Relaxed surfaces of VSe2 (P-3m1)

Miller indices refer to the conventional cell with roughly a = 3.4 Å, c = 6.1 Å. A slab's termination, or an adsorbate's site, needn't be the most stable one. Unless it was free, the lattice is the bulk crystal's, which may come from another functional.

A (0001) slab (6 Se and 3 V atoms, net moment 3.2 μB), relaxed in r2SCAN+rVV10:
9
Lattice="3.4074 0 0 -1.7037 2.9509 0 0 0 29.8745" pbc="T T F"
Se 1.704 0.984 7.271
V 0 0 8.809
Se 0 1.967 10.339
Se 1.704 0.984 13.405
V 0 0 14.937
Se 0 1.967 16.469
Se 1.704 0.984 19.536
V 0 0 21.065
Se 0 1.967 22.604
